Relaxed structures from a DFT study of Au on Si's site at the 30° Shockley partial in Si (Fd-3m)

They can include metastable forms and reference structures, such as a clean host or a free molecule. Learned potentials proposed many of the starting structures, and made any amorphous part.

The defect in the perfect supercell (AuSi575, charge +1), relaxed in r2SCAN:
576
Lattice="20.0042 -18.8602 0 20.0042 18.8602 0 0 0 15.3993" pbc="T T T"
Si 22.226 -15.722 0.001
Si 22.222 -13.364 0.005
Si 17.783 -12.572 0
Si 24.445 -12.582 0.01
Si 17.781 -10.214 0.002
Si 24.437 -10.226 0.015
Si 13.337 -9.429 -0.002
Si 20.005 -9.429 0.006
Si 26.659 -9.445 0.025
Si 13.338 -7.072 0
Si 20.005 -7.071 0.006
Si 26.632 -7.09 0.036
Si 15.56 -6.286 0.003
Si 22.229 -6.286 0.01
Si 8.893 -3.931 -0.002
Si 15.561 -3.928 0.003
Si 22.229 -3.928 0.006
Si 11.115 -3.145 0.001
Si 17.784 -3.141 0.004
Si 24.453 -3.144 0.004
Si 11.115 -0.787 0.003
Si 17.783 -0.784 0.004
Si 24.453 -0.786 0.001
Si 6.668 -0.007 0.001
Si 13.338 -0.001 0.005
Si 20.006 0.001 0.003
Si 6.664 2.348 0.005
Si 13.336 2.356 0.007
Si 20.005 2.359 0.002
Si 8.887 3.128 0.009
Si 15.557 3.146 0.004
Si 22.227 3.144 -0.001
Si 8.88 5.481 0.016
Si 15.556 5.505 0.005
Si 11.104 6.251 0.023
Si 17.779 6.288 0.001
Si 11.093 8.6 0.041
Si 13.317 9.37 0.039
Si 28.849 -6.305 0.071
Si 13.241 11.699 0.08
Si 18.893 -15.717 1.921
Si 18.891 -13.36 1.925
Si 25.555 -13.368 1.935
Si 14.448 -12.573 1.921
Si 21.113 -12.575 1.929
Si 14.448 -10.215 1.923
Si 21.11 -10.218 1.933
Si 27.771 -10.231 1.948
Si 10.002 -9.43 1.92
Si 16.671 -9.428 1.927
Si 23.332 -9.433 1.939
Si 10.004 -7.073 1.922
Si 16.672 -7.071 1.928
Si 23.323 -7.076 1.943
Si 12.227 -6.287 1.925
Si 18.894 -6.284 1.932
Si 5.557 -3.932 1.92
Si 12.227 -3.929 1.926
Si 18.895 -3.926 1.931
Si 25.566 -3.932 1.927
Si 32.234 -3.947 1.897
Si 27.794 -3.152 1.919
Si 7.78 -3.147 1.923
Si 14.45 -3.143 1.928
Si 21.118 -3.142 1.93
Si 34.45 -3.145 1.906
Si 1.11 -0.789 1.918
Si 7.78 -0.791 1.926
Si 14.45 -0.786 1.93
Si 21.117 -0.784 1.928
Si 27.79 -0.794 1.917
Si 34.454 -0.787 1.91
Si 3.334 -0.005 1.922
Si 10.003 -0.007 1.93
Si 16.671 0.002 1.929
Si 23.34 0 1.925
Si 30.017 -0.025 1.895
Si 36.676 0 1.913
Si 10.001 2.348 1.934
Si 30.015 2.343 1.903
Si 3.332 2.353 1.926
Si 16.67 2.36 1.93
Si 23.339 2.357 1.924
Si 36.675 2.358 1.917
Si 5.554 3.136 1.93
Si 12.224 3.129 1.937
Si 18.893 3.144 1.927
Si 25.562 3.142 1.92
Si 32.231 3.142 1.913
Si 12.223 5.483 1.946
Si 18.892 5.502 1.925
Si 25.561 5.499 1.92
Si 32.23 5.501 1.917
Si 7.773 6.273 1.94
Si 14.446 6.262 1.942
Si 21.114 6.287 1.923
Si 27.784 6.286 1.917
Si 21.113 8.644 1.92
Si 27.784 8.643 1.919
Si 16.658 9.429 1.919
Si 23.336 9.429 1.919
Si 16.624 11.785 1.891
Si 23.335 11.786 1.915
Si 18.863 12.574 1.898
Si 25.559 12.571 1.919
Si 18.886 14.93 1.908
Si 21.113 15.714 1.914
Si 29.979 -7.094 1.979
Si 25.54 -6.289 1.957
Si 32.195 -6.304 1.974
Si 14.448 8.614 1.962
Si 9.988 9.411 1.956
Si 20.004 -16.503 3.846
Si 15.559 -13.357 3.845
Si 17.782 -12.572 3.85
Si 11.114 -10.215 3.845
Si 13.337 -9.429 3.848
Si 8.892 -6.288 3.846
Si 8.893 -3.932 3.848
Si 35.564 -3.927 3.83
Si 4.446 -3.146 3.843
Si 31.118 -3.147 3.82
Si 4.446 -0.789 3.847
Si 24.453 -0.786 3.85
Si 31.122 -0.789 3.83
Si 37.788 -0.785 3.838
Si 0.002 0 3.842
Si 26.677 -0.004 3.844
Si 33.342 0.002 3.833
Si 26.675 2.354 3.843
Si 33.342 2.359 3.838
Si 22.227 3.143 3.849
Si 28.899 3.135 3.831
Si 35.565 3.145 3.842
Si 22.226 5.501 3.848
Si 28.898 5.496 3.837
Si 24.449 6.285 3.845
Si 31.119 6.287 3.842
Si 17.777 8.647 3.847
Si 24.449 8.642 3.844
Si 20 9.431 3.843
Si 26.671 9.429 3.843
Si 19.988 11.787 3.828
Si 26.673 11.786 3.842
Si 15.549 12.576 3.833
Si 22.217 12.573 3.834
Si 22.226 14.93 3.839
Si 17.782 15.718 3.834
Si 22.227 -15.719 3.85
Si 22.224 -13.362 3.854
Si 24.446 -12.578 3.859
Si 17.78 -10.215 3.853
Si 24.443 -10.221 3.863
Si 20.003 -9.429 3.857
Si 26.664 -9.436 3.87
Si 13.338 -7.071 3.85
Si 20 -7.072 3.86
Si 26.659 -7.079 3.875
Si 15.562 -6.285 3.854
Si 22.22 -6.285 3.867
Si 28.877 -6.291 3.892
Si 15.561 -3.927 3.854
Si 22.23 -3.928 3.855
Si 28.896 -3.934 3.85
Si 11.116 -3.146 3.851
Si 17.784 -3.14 3.856
Si 24.455 -3.143 3.853
Si 11.115 -0.79 3.854
Si 17.782 -0.781 3.856
Si 6.669 -0.005 3.851
Si 13.338 -0.005 3.857
Si 20.006 0.001 3.854
Si 6.667 2.352 3.855
Si 13.338 2.351 3.862
Si 20.004 2.359 3.853
Si 8.89 3.136 3.858
Si 15.56 3.136 3.86
Si 8.887 5.492 3.864
Si 15.562 5.491 3.867
Si 11.11 6.275 3.867
Si 17.779 6.288 3.85
Si 11.107 8.631 3.876
Si 13.328 9.419 3.872
Si 13.335 11.773 3.874
Si 32.234 -3.924 5.745
Si 18.895 -15.714 5.771
Si 18.893 -13.357 5.774
Si 25.56 -13.362 5.783
Si 14.449 -12.57 5.77
Si 21.116 -12.573 5.779
Si 14.448 -10.213 5.773
Si 21.115 -10.215 5.782
Si 27.781 -10.22 5.793
Si 10.002 -9.43 5.77
Si 16.671 -9.427 5.777
Si 23.337 -9.43 5.788
Si 10.002 -7.073 5.772
Si 16.673 -7.07 5.781
Si 23.337 -7.073 5.79
Si 30.004 -7.077 5.805
Si 12.226 -6.287 5.775
Si 18.896 -6.284 5.786
Si 25.557 -6.286 5.798
Si 32.22 -6.279 5.774
Si 5.559 -3.931 5.768
Si 12.227 -3.93 5.777
Si 18.897 -3.926 5.781
Si 25.564 -3.93 5.78
Si 7.782 -3.146 5.772
Si 14.45 -3.144 5.78
Si 21.121 -3.142 5.781
Si 27.786 -3.143 5.775
Si 34.455 -3.136 5.753
Si 1.115 -0.784 5.767
Si 7.781 -0.789 5.775
Si 14.45 -0.786 5.782
Si 21.119 -0.785 5.779
Si 27.787 -0.786 5.771
Si 34.456 -0.78 5.757
Si 3.337 0 5.771
Si 10.004 -0.003 5.779
Si 16.671 0.003 5.784
Si 23.342 -0.001 5.776
Si 30.006 0.005 5.752
Si 36.678 0.005 5.762
Si 3.335 2.357 5.775
Si 10.003 2.354 5.783
Si 16.67 2.362 5.788
Si 23.34 2.357 5.774
Si 30.009 2.362 5.76
Si 36.677 2.362 5.766
Si 5.558 3.141 5.779
Si 12.225 3.139 5.785
Si 18.893 3.146 5.778
Si 25.564 3.14 5.77
Si 32.231 3.148 5.762
Si 12.224 5.496 5.791
Si 18.891 5.504 5.777
Si 25.562 5.499 5.769
Si 32.23 5.505 5.767
Si 7.778 6.283 5.787
Si 14.445 6.284 5.788
Si 21.115 6.288 5.773
Si 27.785 6.284 5.763
Si 14.448 8.64 5.794
Si 21.113 8.645 5.77
Si 27.784 8.642 5.767
Si 9.998 9.427 5.796
Si 16.667 9.433 5.773
Si 23.337 9.429 5.768
Si 16.675 11.79 5.753
Si 23.336 11.786 5.759
Si 18.896 12.577 5.76
Si 25.56 12.572 5.765
Si 18.898 14.934 5.758
Si 21.12 15.719 5.764
Si 20.009 -16.498 7.695
Si 22.231 -15.715 7.699
Si 15.561 -13.353 7.694
Si 22.229 -13.357 7.703
Si 17.784 -12.569 7.699
Si 24.451 -12.573 7.707
Si 11.114 -10.214 7.695
Si 17.783 -10.212 7.702
Si 24.451 -10.216 7.711
Si 13.337 -9.428 7.698
Si 20.006 -9.427 7.707
Si 26.673 -9.43 7.717
Si 13.337 -7.071 7.7
Si 20.012 -7.07 7.712
Si 26.679 -7.073 7.721
Si 8.889 -6.288 7.696
Si 15.559 -6.285 7.704
Si 22.238 -6.285 7.718
Si 28.9 -6.284 7.731
Si 8.892 -3.93 7.698
Si 15.562 -3.928 7.704
Si 22.233 -3.928 7.708
Si 28.902 -3.927 7.701
Si 35.575 -3.918 7.673
Si 4.452 -3.143 7.693
Si 11.115 -3.144 7.701
Si 17.785 -3.142 7.705
Si 24.456 -3.144 7.707
Si 31.117 -3.124 7.659
Si 4.45 -0.785 7.696
Si 11.115 -0.787 7.704
Si 17.784 -0.784 7.706
Si 24.454 -0.787 7.702
Si 31.121 -0.77 7.675
Si 37.794 -0.778 7.685
Si 0.007 0.005 7.691
Si 6.672 0 7.7
Si 13.338 0.001 7.707
Si 20.007 0.002 7.703
Si 26.676 -0.003 7.698
Si 33.345 0.011 7.679
Si 6.67 2.357 7.703
Si 13.337 2.359 7.711
Si 20.006 2.36 7.702
Si 26.675 2.356 7.696
Si 33.344 2.367 7.686
Si 8.893 3.142 7.707
Si 22.229 3.144 7.699
Si 28.894 3.149 7.684
Si 15.556 3.154 7.714
Si 35.567 3.151 7.69
Si 8.892 5.5 7.711
Si 15.554 5.517 7.719
Si 22.227 5.502 7.697
Si 28.895 5.505 7.69
Si 11.114 6.287 7.714
Si 17.78 6.291 7.703
Si 24.45 6.286 7.695
Si 31.118 6.29 7.691
Si 11.113 8.645 7.719
Si 17.779 8.648 7.7
Si 24.449 8.643 7.694
Si 13.332 9.44 7.715
Si 20.003 9.433 7.696
Si 26.672 9.427 7.693
Si 13.351 11.795 7.672
Si 20.018 11.789 7.679
Si 26.67 11.785 7.692
Si 15.569 12.586 7.676
Si 22.237 12.575 7.687
Si 22.235 14.932 7.687
Si 17.792 15.725 7.682
Si 18.899 -15.71 9.619
Si 18.897 -13.353 9.623
Si 25.564 -13.359 9.632
Si 14.45 -12.568 9.619
Si 21.12 -12.569 9.627
Si 14.449 -10.212 9.623
Si 21.119 -10.212 9.631
Si 27.788 -10.216 9.64
Si 10.002 -9.43 9.62
Si 16.672 -9.427 9.626
Si 23.343 -9.428 9.636
Si 10.001 -7.073 9.622
Si 16.672 -7.07 9.628
Si 23.357 -7.072 9.647
Si 12.224 -6.287 9.625
Si 18.895 -6.284 9.632
Si 32.237 -6.249 9.574
Si 5.559 -3.93 9.62
Si 12.226 -3.929 9.626
Si 18.896 -3.927 9.63
Si 25.572 -3.93 9.634
Si 32.242 -3.896 9.572
Si 7.782 -3.144 9.623
Si 14.449 -3.143 9.629
Si 21.119 -3.142 9.631
Si 27.797 -3.149 9.632
Si 34.467 -3.122 9.593
Si 1.12 -0.78 9.615
Si 7.782 -0.786 9.625
Si 14.449 -0.785 9.63
Si 21.119 -0.784 9.628
Si 27.79 -0.788 9.624
Si 34.463 -0.767 9.601
Si 3.342 0.003 9.62
Si 10.005 0 9.629
Si 16.671 0.003 9.63
Si 23.341 0 9.626
Si 30.004 0.018 9.596
Si 36.686 0.013 9.609
Si 3.339 2.36 9.624
Si 10.004 2.359 9.632
Si 16.671 2.361 9.633
Si 23.34 2.358 9.624
Si 30.007 2.373 9.609
Si 36.681 2.368 9.614
Si 5.561 3.144 9.628
Si 12.226 3.148 9.635
Si 18.893 3.146 9.627
Si 25.563 3.143 9.621
Si 32.231 3.152 9.61
Si 12.224 5.508 9.641
Si 18.893 5.504 9.627
Si 25.562 5.501 9.62
Si 32.231 5.508 9.616
Si 7.782 6.287 9.636
Si 14.438 6.315 9.649
Si 21.116 6.288 9.623
Si 27.784 6.286 9.618
Si 21.115 8.645 9.621
Si 27.784 8.644 9.619
Si 10.005 9.434 9.643
Si 16.669 9.443 9.627
Si 23.338 9.43 9.619
Si 16.706 11.798 9.582
Si 23.338 11.787 9.618
Si 18.92 12.584 9.603
Si 25.561 12.572 9.619
Si 18.911 14.94 9.602
Si 21.131 15.723 9.612
Si 30.027 -7.07 9.655
Si 25.59 -6.286 9.655
Si 14.436 8.69 9.656
Si 20.011 -16.493 11.544
Si 22.234 -15.712 11.549
Si 15.562 -13.351 11.544
Si 17.786 -12.568 11.548
Si 11.114 -10.215 11.546
Si 13.337 -9.429 11.548
Si 13.337 -7.071 11.549
Si 8.891 -6.288 11.547
Si 8.893 -3.93 11.548
Si 35.601 -3.895 11.507
Si 4.449 -3.144 11.545
Si 31.124 -3.101 11.484
Si 4.449 -0.786 11.546
Si 37.802 -0.767 11.533
Si 31.124 -0.745 11.517
Si 0.014 0.011 11.54
Si 26.676 -0.001 11.547
Si 33.352 0.018 11.525
Si 26.674 2.357 11.545
Si 33.347 2.374 11.534
Si 22.228 3.144 11.549
Si 28.897 3.142 11.541
Si 35.571 3.153 11.54
Si 22.227 5.502 11.548
Si 28.896 5.501 11.543
Si 24.45 6.286 11.545
Si 31.119 6.288 11.543
Si 17.78 8.649 11.549
Si 24.449 8.644 11.545
Si 20.003 9.433 11.546
Si 26.672 9.429 11.544
Si 20.001 11.79 11.542
Si 26.672 11.787 11.545
Si 13.399 11.909 11.465
Si 15.617 12.612 11.503
Si 22.226 12.574 11.544
Si 22.23 14.932 11.541
Si 17.814 15.739 11.525
Si 22.23 -13.355 11.552
Si 24.454 -12.572 11.557
Si 17.784 -10.212 11.551
Si 24.453 -10.213 11.561
Si 20.007 -9.427 11.555
Si 26.682 -9.432 11.568
Si 20.007 -7.07 11.556
Si 26.716 -7.076 11.591
Si 15.56 -6.286 11.553
Si 22.232 -6.285 11.56
Si 28.977 -6.291 11.618
Si 15.561 -3.928 11.553
Si 22.232 -3.928 11.556
Si 28.918 -3.932 11.561
Si 11.115 -3.144 11.551
Si 17.783 -3.141 11.554
Si 24.455 -3.144 11.555
Si 11.115 -0.787 11.553
Si 17.783 -0.783 11.554
Si 24.453 -0.786 11.551
Si 6.672 0 11.55
Si 13.338 0 11.555
Si 20.006 0.002 11.553
Si 6.671 2.358 11.553
Si 13.337 2.358 11.557
Si 20.005 2.359 11.552
Si 8.894 3.145 11.556
Si 15.557 3.149 11.556
Si 8.893 5.504 11.561
Si 15.556 5.509 11.559
Si 11.116 6.299 11.566
Si 17.78 6.291 11.552
Si 11.112 8.665 11.575
Si 13.313 9.517 11.6
Si 32.305 -3.869 13.34
Si 34.503 -3.1 13.43
Si 34.474 -0.745 13.449
Si 18.902 -15.708 13.47
Si 18.897 -13.352 13.474
Si 25.55 -13.373 13.483
Si 14.449 -12.572 13.47
Si 21.12 -12.57 13.478
Si 14.448 -10.214 13.473
Si 21.117 -10.213 13.481
Si 27.753 -10.249 13.5
Si 10.002 -9.43 13.47
Si 16.671 -9.428 13.476
Si 23.341 -9.43 13.486
Si 10.003 -7.073 13.472
Si 16.672 -7.071 13.477
Si 23.342 -7.073 13.484
Si 12.225 -6.287 13.475
Si 18.895 -6.285 13.48
Si 25.569 -6.287 13.493
Au 32.219 -6.287 13.467
Si 5.558 -3.931 13.47
Si 12.227 -3.929 13.476
Si 18.895 -3.927 13.479
Si 25.567 -3.93 13.48
Si 7.781 -3.145 13.473
Si 14.449 -3.143 13.478
Si 21.118 -3.142 13.479
Si 27.791 -3.147 13.475
Si 1.112 -0.786 13.467
Si 7.781 -0.788 13.475
Si 14.449 -0.786 13.479
Si 21.118 -0.785 13.477
Si 27.788 -0.789 13.47
Si 3.335 -0.004 13.472
Si 10.004 -0.002 13.478
Si 16.671 0.002 13.479
Si 23.341 0 13.475
Si 30.012 -0.006 13.458
Si 36.697 0.02 13.459
Si 3.331 2.353 13.475
Si 10.002 2.355 13.481
Si 16.67 2.361 13.479
Si 23.34 2.358 13.473
Si 30.011 2.356 13.465
Si 36.684 2.374 13.465
Si 5.554 3.132 13.479
Si 12.225 3.142 13.482
Si 18.893 3.145 13.476
Si 25.562 3.143 13.47
Si 32.232 3.144 13.464
Si 12.223 5.501 13.487
Si 18.892 5.503 13.475
Si 25.562 5.5 13.47
Si 32.231 5.503 13.468
Si 7.769 6.26 13.489
Si 14.44 6.298 13.482
Si 21.115 6.288 13.473
Si 27.784 6.286 13.468
Si 21.114 8.645 13.471
Si 27.784 8.643 13.469
Si 14.439 8.663 13.488
Si 9.976 9.37 13.518
Si 16.665 9.435 13.473
Si 23.337 9.43 13.47
Si 16.651 11.791 13.457
Si 23.337 11.787 13.468
Si 18.881 12.577 13.465
Si 25.56 12.572 13.47
Si 18.893 14.933 13.46
Si 21.117 15.717 13.466
Si 29.97 -7.16 13.618
Si 31.15 -3.217 15.333
Si 15.469 12.569 15.345
Si 20.003 -16.505 15.396
Si 15.559 -13.358 15.395
Si 11.114 -10.215 15.395
Si 8.891 -6.288 15.397
Si 28.906 -3.948 15.39
Si 35.545 -3.932 15.374
Si 4.446 -3.147 15.394
Si 4.445 -0.79 15.397
Si 31.137 -0.823 15.36
Si 37.784 -0.788 15.388
Si 0 -0.004 15.392
Si 26.676 -0.003 15.395
Si 33.347 -0.006 15.381
Si 26.674 2.355 15.394
Si 33.342 2.357 15.387
Si 28.897 3.141 15.389
Si 35.566 3.143 15.391
Si 22.227 5.501 15.397
Si 28.897 5.5 15.392
Si 24.45 6.286 15.395
Si 31.119 6.287 15.393
Si 17.777 8.645 15.396
Si 24.449 8.643 15.394
Si 20 9.431 15.395
Si 26.672 9.429 15.394
Si 19.996 11.788 15.387
Si 26.673 11.786 15.394
Si 22.222 12.573 15.391
Si 22.227 14.929 15.391
Si 17.773 15.711 15.382
